Relaxed surfaces of TiCu2P2 (P-3m1)

Miller indices refer to the conventional cell with roughly a = 3.7 Å, c = 6.1 Å. A slab's termination, or an adsorbate's site, needn't be the most stable one. Unless it was free, the lattice is the bulk crystal's, which may come from another functional.

A (01-11) slab with H added as an adsorbate (Cu12HP12Ti6), relaxed in RPBE with the first 16 atoms held:
31
Lattice="1.8797 6.8868 0 -7.5188 0 0 0 0 22.1789" pbc="T T F"
Cu -5.639 4.055 6.574
Cu -1.88 4.055 6.574
P -3.759 5.294 6.568
P 0 5.294 6.568
P -5.639 1.742 7.113
P -1.88 1.742 7.113
Ti -5.639 6.883 7.239
Ti -1.88 6.883 7.239
Cu -3.759 2.858 7.802
Cu 0 2.858 7.802
Cu -3.759 5.42 8.913
Cu 0 5.42 8.913
P -5.639 6.634 9.635
P -1.88 6.634 9.635
Ti -5.639 1.539 9.839
Ti -1.88 1.539 9.839
P -3.75 3.339 10.063
P -0.005 3.337 10.062
Cu -5.639 4.554 10.723
Cu -1.875 4.579 10.833
Cu -3.779 0.187 11.86
Cu 0.021 0.172 11.872
Ti -3.675 2.949 12.428
Ti -0.08 2.945 12.425
P -1.879 1.225 12.557
P -5.639 1.284 12.579
Cu -3.758 5.773 12.908
Cu 0.004 5.754 12.868
P -1.879 4.548 13.222
P -5.634 4.506 13.292
H -5.649 4.799 14.7

A (01-11) slab with H added as an adsorbate (Cu12HP12Ti6), relaxed in RPBE with the first 16 atoms held:
31
Lattice="1.8797 6.8868 0 -7.5188 0 0 0 0 22.1789" pbc="T T F"
Cu -5.639 4.055 6.574
Cu -1.88 4.055 6.574
P -3.759 5.294 6.568
P 0 5.294 6.568
P -5.639 1.742 7.113
P -1.88 1.742 7.113
Ti -5.639 6.883 7.239
Ti -1.88 6.883 7.239
Cu -3.759 2.858 7.802
Cu 0 2.858 7.802
Cu -3.759 5.42 8.913
Cu 0 5.42 8.913
P -5.639 6.634 9.635
P -1.88 6.634 9.635
Ti -5.639 1.539 9.839
Ti -1.88 1.539 9.839
P -3.774 3.325 10.048
P -0.004 3.321 10.05
Cu -1.892 4.548 10.744
Cu -5.65 4.527 10.797
Cu -3.834 0.187 11.864
Cu -0.079 0.154 11.874
Ti -3.699 3.09 12.449
Ti -0.111 3.072 12.442
P -1.926 1.296 12.59
P -5.705 1.31 12.745
P -1.933 4.694 13.093
Cu -3.846 5.889 13.145
Cu -0.034 5.879 13.116
P -5.691 4.575 13.155
H -4.826 1.895 13.811

A (01-11) slab with H added as an adsorbate (Cu12HP12Ti6), relaxed in RPBE with the first 16 atoms held:
31
Lattice="1.8797 6.8868 0 -7.5188 0 0 0 0 22.1789" pbc="T T F"
Cu -5.639 4.055 6.574
Cu -1.88 4.055 6.574
P -3.759 5.294 6.568
P 0 5.294 6.568
P -5.639 1.742 7.113
P -1.88 1.742 7.113
Ti -5.639 6.883 7.239
Ti -1.88 6.883 7.239
Cu -3.759 2.858 7.802
Cu 0 2.858 7.802
Cu -3.759 5.42 8.913
Cu 0 5.42 8.913
P -5.639 6.634 9.635
P -1.88 6.634 9.635
Ti -5.639 1.539 9.839
Ti -1.88 1.539 9.839
P 0.004 3.296 10.026
P -3.759 3.331 10.051
Cu -5.66 4.52 10.769
Cu -1.853 4.511 10.757
Cu -3.758 0.163 11.874
Cu 0.003 0.206 11.887
P -5.616 1.322 12.535
P -1.899 1.317 12.536
Ti -3.753 3.06 12.454
Ti 0.006 3.099 12.578
P -5.629 4.693 13.11
P -1.883 4.702 13.097
Cu -3.762 5.924 13.15
Cu 0.009 5.929 13.163
H -0.027 2.446 14.182

A (01-11) slab with CO added as an adsorbate (CCu12OP12Ti6), relaxed in RPBE with the first 16 atoms held:
32
Lattice="1.8797 6.8868 0 -7.5188 0 0 0 0 22.1789" pbc="T T F"
Cu -5.639 4.055 6.574
Cu -1.88 4.055 6.574
P -3.759 5.294 6.568
P 0 5.294 6.568
P -5.639 1.742 7.113
P -1.88 1.742 7.113
Ti -5.639 6.883 7.239
Ti -1.88 6.883 7.239
Cu -3.759 2.858 7.802
Cu 0 2.858 7.802
Cu -3.759 5.42 8.913
Cu 0 5.42 8.913
P -5.639 6.634 9.635
P -1.88 6.634 9.635
Ti -5.639 1.539 9.839
Ti -1.88 1.539 9.839
P 0.006 3.313 10.018
P -3.761 3.341 10.051
Cu -5.667 4.53 10.789
Cu -1.846 4.519 10.773
Cu -3.776 0.173 11.871
Cu 0.015 0.223 11.867
Ti -3.756 3.07 12.437
P -1.899 1.32 12.539
Ti -0.006 3.09 12.531
P -5.621 1.322 12.579
P -5.636 4.668 13.131
P -1.883 4.686 13.114
Cu 0.011 5.921 13.071
Cu -3.769 5.919 13.184
C -0.025 2.598 14.635
O -0.034 2.326 15.752

A (01-11) slab with CO added as an adsorbate (CCu12OP12Ti6), relaxed in RPBE with the first 16 atoms held:
32
Lattice="1.8797 6.8868 0 -7.5188 0 0 0 0 22.1789" pbc="T T F"
Cu -5.639 4.055 6.574
Cu -1.88 4.055 6.574
P -3.759 5.294 6.568
P 0 5.294 6.568
P -5.639 1.742 7.113
P -1.88 1.742 7.113
Ti -5.639 6.883 7.239
Ti -1.88 6.883 7.239
Cu -3.759 2.858 7.802
Cu 0 2.858 7.802
Cu -3.759 5.42 8.913
Cu 0 5.42 8.913
P -5.639 6.634 9.635
P -1.88 6.634 9.635
Ti -5.639 1.539 9.839
Ti -1.88 1.539 9.839
P -3.757 3.327 10.036
P 0.003 3.328 10.03
Cu -5.637 4.537 10.728
Cu -1.875 4.533 10.728
Cu -3.687 0.118 11.944
Cu -0.069 0.126 11.945
Ti -3.77 3.071 12.424
Ti 0.011 3.073 12.407
P -5.636 1.309 12.489
P -1.881 1.37 12.532
P -5.674 4.709 13.048
P -1.839 4.715 13.043
Cu -3.758 5.888 13.092
Cu 0.003 5.968 13.756
C 0.001 6.444 15.569
O -0.009 6.734 16.681
